Relaxed surfaces of Mg2RhGa (P63/mmc)

Miller indices refer to the conventional cell with roughly a = 4.3 Å, c = 8.6 Å. A slab's termination, or an adsorbate's site, needn't be the most stable one. Unless it was free, the lattice is the bulk crystal's, which may come from another functional.

A (0001) slab (4 Ga, 8 Mg and 4 Rh atoms), relaxed in r2SCAN+rVV10:
16
Lattice="4.3139 0 0 -2.157 3.736 0 0 0 30.1019" pbc="T T F"
Mg 0 2.491 7.215
Ga 0 0 8.595
Rh 2.157 1.245 8.618
Mg 0 2.491 10.048
Mg 2.157 1.245 11.448
Ga 0 0 12.9
Rh 0 2.491 12.886
Mg 2.157 1.245 14.336
Mg 0 2.491 15.766
Ga 0 0 17.202
Rh 2.157 1.245 17.216
Mg 0 2.491 18.654
Mg 2.157 1.245 20.054
Ga 0 0 21.507
Rh 0 2.491 21.484
Mg 2.157 1.245 22.887
